Relaxed structures: Cr(110) on NbC(001) (rock salt structure)

The metal film is strained to fit the substrate, and the learned potential PET-MAD placed it. DFT then relaxed the substrate's upper half and the film's two nearest planes, with the rest of the film rigid.

The substrate's slab alone (24 C and 24 Nb atoms), relaxed in r2SCAN+rVV10:
48
Lattice="3.1645 6.3291 0 -6.3291 6.3291 0 0 0 25.9172" pbc="T T F"
C -0.001 3.163 5.5
C -3.165 6.328 5.5
C -0.001 6.328 5.5
C 3.164 6.328 5.5
C -3.165 9.492 5.5
C -0.001 9.492 5.5
Nb -1.583 1.582 5.676
Nb -4.747 4.746 5.676
Nb -1.583 4.746 5.676
Nb 1.582 4.746 5.676
Nb -4.747 7.911 5.676
Nb -1.583 7.911 5.676
Nb 0 0 7.774
C -1.582 1.582 7.774
Nb -3.165 3.164 7.774
Nb 0 3.164 7.774
C -4.747 4.747 7.774
C -1.582 4.747 7.774
C 1.582 4.747 7.774
Nb -3.165 6.329 7.774
Nb 0 6.329 7.774
C -4.747 7.911 7.774
C -1.582 7.911 7.774
Nb -3.165 9.494 7.774
Nb -1.583 4.745 9.935
Nb 1.581 4.745 9.935
Nb -4.748 7.91 9.935
Nb -1.583 7.91 9.935
Nb 1.581 7.91 9.935
Nb -1.583 11.075 9.935
C -0.001 3.163 10.056
C -3.166 6.328 10.056
C -0.001 6.328 10.056
C 3.164 6.328 10.056
C -3.166 9.492 10.056
C -0.001 9.492 10.056
Nb -0.001 3.163 12.104
Nb -3.166 6.328 12.104
Nb -0.001 6.328 12.104
Nb 3.163 6.328 12.104
Nb -3.166 9.492 12.104
Nb -0.001 9.492 12.104
C -1.583 4.745 12.274
C 1.581 4.745 12.274
C -4.748 7.91 12.274
C -1.583 7.91 12.274
C 1.581 7.91 12.274
C -1.583 11.075 12.274

The strained film alone (40 Cr atoms), relaxed in r2SCAN+rVV10:
40
Lattice="3.1645 6.3291 0 -6.3291 6.3291 0 0 0 25.9172" pbc="T T F"
Cr -0.391 2.012 14.565
Cr -2.607 3.278 14.565
Cr -0.075 4.543 14.565
Cr -2.29 5.809 14.565
Cr 2.457 5.809 14.565
Cr -4.505 7.075 14.565
Cr 0.241 7.075 14.565
Cr -1.974 8.341 14.565
Cr -4.189 9.607 14.565
Cr -1.657 10.872 14.565
Cr 0.874 2.644 16.652
Cr -1.341 3.91 16.652
Cr -3.556 5.176 16.652
Cr 1.191 5.176 16.652
Cr -5.771 6.442 16.652
Cr -1.024 6.442 16.652
Cr -3.24 7.708 16.652
Cr 1.507 7.708 16.652
Cr -0.708 8.974 16.652
Cr -2.923 10.239 16.652
Cr -0.392 2.011 18.74
Cr -2.607 3.277 18.74
Cr -0.075 4.543 18.74
Cr -2.29 5.809 18.74
Cr 2.456 5.809 18.74
Cr -4.506 7.075 18.74
Cr 0.241 7.075 18.74
Cr -1.974 8.341 18.74
Cr -4.189 9.606 18.74
Cr -1.657 10.872 18.74
Cr 0.874 2.644 20.823
Cr -1.341 3.91 20.823
Cr -3.556 5.176 20.823
Cr 1.191 5.176 20.823
Cr -5.771 6.442 20.823
Cr -1.025 6.442 20.823
Cr -3.24 7.708 20.823
Cr 1.507 7.708 20.823
Cr -0.708 8.973 20.823
Cr -2.923 10.239 20.823
